Relaxed structures from a DFT study of cyclo[CCHCHCHCH] adsorbed on Al/Ni-terminated NiAl(110)

They can include metastable forms and reference structures, such as a clean host or a free molecule. Learned potentials proposed many of the starting structures, and made any amorphous part.

A slab (Al32C5H4Ni32), relaxed in rev-vdW-DF2 with the first 32 atoms held:
73
Lattice="9.9787 0 0 -3.3262 9.408 0 0 0 22.5" pbc="T T F"
Ni 0 0 6
Al 2.495 0 6
Ni 4.989 0 6
Al 7.484 0 6
Al -0.832 2.352 6
Ni 1.663 2.352 6
Al 4.158 2.352 6
Ni 6.652 2.352 6
Ni -1.663 4.704 6
Al 0.832 4.704 6
Ni 3.326 4.704 6
Al 5.821 4.704 6
Al -2.495 7.056 6
Ni 0 7.056 6
Al 2.495 7.056 6
Ni 4.989 7.056 6
Al 0.832 1.176 8.037
Ni 3.326 1.176 8.037
Al 5.821 1.176 8.037
Ni 8.316 1.176 8.037
Ni 0 3.528 8.037
Al 2.495 3.528 8.037
Ni 4.989 3.528 8.037
Al 7.484 3.528 8.037
Al -0.832 5.88 8.037
Ni 1.663 5.88 8.037
Al 4.158 5.88 8.037
Ni 6.653 5.88 8.037
Ni -1.663 8.232 8.037
Al 0.832 8.232 8.037
Ni 3.326 8.232 8.037
Al 5.821 8.232 8.037
Al 7.482 0 10.025
Ni 6.658 2.36 10.019
Al 0.831 4.706 10.025
Ni 3.328 4.714 10.013
Al 5.819 4.705 10.035
Ni 8.31 4.696 10.019
Al 2.491 7.058 10.041
Ni 4.98 7.051 10.013
Ni 0.032 0.033 10.106
Al 2.49 0.003 10.093
Ni 1.643 2.311 10.106
Al 4.152 2.355 10.058
Al 9.141 2.357 10.056
Ni -0.007 7.084 10.08
Al 7.479 7.061 10.058
Ni 1.635 9.405 10.08
Ni 3.401 1.175 12.032
Ni 8.283 1.168 11.961
Ni -0.003 3.562 11.961
Ni 5.007 3.569 11.961
Ni 6.62 5.85 11.961
Ni 1.661 5.878 11.953
Ni -1.638 8.162 12.033
Ni 3.328 8.234 11.953
Al 5.851 1.198 12.107
Al 2.495 3.573 12.085
Al -0.842 5.844 12.107
Al 5.779 8.216 12.085
Al 7.487 3.526 12.173
Al 4.144 5.89 12.168
Al 0.897 8.186 12.263
Al 0.699 1.27 12.378
C 1.885 0.431 13.743
C 3.21 0.915 14.102
C -1.456 8.428 14.102
H 3.42 1.947 14.387
H -2.36 7.887 14.388
C -0.156 8.078 14.646
C 0.647 9.214 14.646
H 0.12 7.103 15.049
H 1.658 9.279 15.049

A slab (Al32C5H4Ni32), relaxed in rev-vdW-DF2 with the first 32 atoms held:
73
Lattice="9.9787 0 0 -3.3262 9.408 0 0 0 22.5" pbc="T T F"
Ni 0 0 6
Al 2.495 0 6
Ni 4.989 0 6
Al 7.484 0 6
Al -0.832 2.352 6
Ni 1.663 2.352 6
Al 4.158 2.352 6
Ni 6.652 2.352 6
Ni -1.663 4.704 6
Al 0.832 4.704 6
Ni 3.326 4.704 6
Al 5.821 4.704 6
Al -2.495 7.056 6
Ni 0 7.056 6
Al 2.495 7.056 6
Ni 4.989 7.056 6
Al 0.832 1.176 8.037
Ni 3.326 1.176 8.037
Al 5.821 1.176 8.037
Ni 8.316 1.176 8.037
Ni 0 3.528 8.037
Al 2.495 3.528 8.037
Ni 4.989 3.528 8.037
Al 7.484 3.528 8.037
Al -0.832 5.88 8.037
Ni 1.663 5.88 8.037
Al 4.158 5.88 8.037
Ni 6.653 5.88 8.037
Ni -1.663 8.232 8.037
Al 0.832 8.232 8.037
Ni 3.326 8.232 8.037
Al 5.821 8.232 8.037
Ni 0.002 0.003 10.029
Ni 1.673 2.329 10.047
Al 9.143 2.36 10.033
Al 0.817 4.705 10.043
Ni 3.335 4.69 10.048
Ni 8.308 4.709 10.027
Ni -0.013 7.049 10.021
Al 2.487 7.05 10.023
Ni 4.993 7.064 10.017
Al 7.48 7.063 10.038
Al 2.504 0.013 10.094
Ni 5.001 0.02 10.072
Al 7.494 0.003 10.057
Al 4.154 2.348 10.08
Ni 6.621 2.353 10.11
Al 5.816 4.704 10.073
Ni 3.289 8.194 11.94
Ni 8.354 1.221 11.962
Ni -0.039 3.53 11.975
Ni 1.648 5.899 11.963
Ni 6.666 5.93 11.967
Ni -1.704 8.204 11.978
Ni 3.297 1.285 12.137
Al 2.394 3.576 12.079
Ni 4.965 3.563 12.061
Al 4.153 5.912 12.112
Al 0.783 8.224 12.098
Al 5.903 1.134 12.198
Al 0.823 1.172 12.168
Al 7.482 3.564 12.165
Al -0.839 5.881 12.174
Al 5.792 8.251 12.158
C 4.372 1.858 13.678
C 4.573 3.233 14.144
C 5.436 1.111 14.338
H 3.743 3.933 14.287
H 5.465 0.022 14.414
C 5.69 3.265 15.059
C 6.203 1.99 15.174
H 6.023 4.149 15.601
H 7.043 1.683 15.795

A slab (Al32C5H4Ni32), relaxed in rev-vdW-DF2 with the first 32 atoms held:
73
Lattice="9.9787 0 0 -3.3262 9.408 0 0 0 22.5" pbc="T T F"
Ni 0 0 6
Al 2.495 0 6
Ni 4.989 0 6
Al 7.484 0 6
Al -0.832 2.352 6
Ni 1.663 2.352 6
Al 4.158 2.352 6
Ni 6.652 2.352 6
Ni -1.663 4.704 6
Al 0.832 4.704 6
Ni 3.326 4.704 6
Al 5.821 4.704 6
Al -2.495 7.056 6
Ni 0 7.056 6
Al 2.495 7.056 6
Ni 4.989 7.056 6
Al 0.832 1.176 8.037
Ni 3.326 1.176 8.037
Al 5.821 1.176 8.037
Ni 8.316 1.176 8.037
Ni 0 3.528 8.037
Al 2.495 3.528 8.037
Ni 4.989 3.528 8.037
Al 7.484 3.528 8.037
Al -0.832 5.88 8.037
Ni 1.663 5.88 8.037
Al 4.158 5.88 8.037
Ni 6.653 5.88 8.037
Ni -1.663 8.232 8.037
Al 0.832 8.232 8.037
Ni 3.326 8.232 8.037
Al 5.821 8.232 8.037
Ni 0.004 0.013 10
Al -0.821 2.371 10.018
Ni 1.655 2.362 10.011
Al 4.166 2.357 10.042
Al 0.823 4.696 10.027
Ni 3.321 4.695 10.014
Al 5.819 4.704 10.041
Ni 8.303 4.704 10.026
Al 7.482 7.049 10.034
Al -0.828 9.402 10.043
Ni 4.983 0.01 10.114
Ni 6.654 2.329 10.075
Ni 0.01 7.055 10.059
Al 2.496 7.071 10.107
Ni 4.971 7.064 10.061
Al 4.142 9.404 10.089
Ni 3.313 1.202 11.907
Ni 8.416 1.25 11.917
Ni 1.627 5.774 11.947
Ni -1.657 8.202 11.945
Ni 0.013 3.522 11.968
Ni 5 3.54 11.969
Ni 6.653 5.867 11.966
Al 4.151 5.839 12.146
Ni 3.444 8.179 12.085
Al 5.894 8.236 12.088
Al 0.864 1.165 12.15
Al 2.508 3.504 12.17
Al 7.499 3.538 12.175
Al -0.842 5.853 12.164
Al 0.833 8.169 12.241
Al 5.841 1.241 12.306
C 2.537 9.258 13.747
C 3.591 8.471 14.32
C 1.286 8.651 14.267
H 4.633 8.791 14.381
H 0.396 9.261 14.45
C 1.655 7.572 15.146
C 3.029 7.454 15.166
H 3.606 6.733 15.744
H 0.95 6.963 15.713

A slab (Al32C5H4Ni32), relaxed in rev-vdW-DF2 with the first 32 atoms held:
73
Lattice="9.9787 0 0 -3.3262 9.408 0 0 0 22.5" pbc="T T F"
Ni 0 0 6
Al 2.495 0 6
Ni 4.989 0 6
Al 7.484 0 6
Al -0.832 2.352 6
Ni 1.663 2.352 6
Al 4.158 2.352 6
Ni 6.652 2.352 6
Ni -1.663 4.704 6
Al 0.832 4.704 6
Ni 3.326 4.704 6
Al 5.821 4.704 6
Al -2.495 7.056 6
Ni 0 7.056 6
Al 2.495 7.056 6
Ni 4.989 7.056 6
Al 0.832 1.176 8.037
Ni 3.326 1.176 8.037
Al 5.821 1.176 8.037
Ni 8.316 1.176 8.037
Ni 0 3.528 8.037
Al 2.495 3.528 8.037
Ni 4.989 3.528 8.037
Al 7.484 3.528 8.037
Al -0.832 5.88 8.037
Ni 1.663 5.88 8.037
Al 4.158 5.88 8.037
Ni 6.653 5.88 8.037
Ni -1.663 8.232 8.037
Al 0.832 8.232 8.037
Ni 3.326 8.232 8.037
Al 5.821 8.232 8.037
Ni 4.984 0.005 10.017
Al 4.161 2.349 10.042
Ni 3.332 4.708 10.012
Al 5.818 4.697 10.038
Al -2.489 7.061 10.038
Al 2.505 7.068 10.026
Ni 4.991 7.055 10.022
Al -0.828 9.406 10.042
Al 4.15 9.395 10.026
Ni 6.65 9.402 10.012
Al -0.826 2.361 10.088
Ni 1.648 2.363 10.068
Ni 6.681 2.361 10.072
Al 0.825 4.696 10.088
Ni 8.309 4.709 10.096
Ni 0.001 7.026 10.072
Ni 8.285 1.08 11.93
Ni 1.744 5.942 11.929
Ni 6.638 5.891 11.913
Ni 3.34 1.167 11.968
Ni 4.997 3.514 11.959
Ni -1.647 8.23 11.959
Ni 3.336 8.225 11.971
Al 5.815 1.157 12.145
Ni 0.154 3.419 12.072
Al 0.847 8.244 12.144
Al 0.846 1.111 12.15
Al 2.56 3.537 12.15
Al 4.183 5.875 12.165
Al 5.835 8.21 12.165
Al 7.469 3.543 12.255
Al -0.85 5.891 12.254
C -0.629 3.974 13.73
H 7.95 2.338 14.347
C 8.161 3.412 14.346
C -0.491 5.283 14.344
H 0.453 5.837 14.343
C 7.662 4.328 15.336
C -1.52 5.452 15.335
H 6.804 4.145 15.982
H -1.63 6.323 15.979
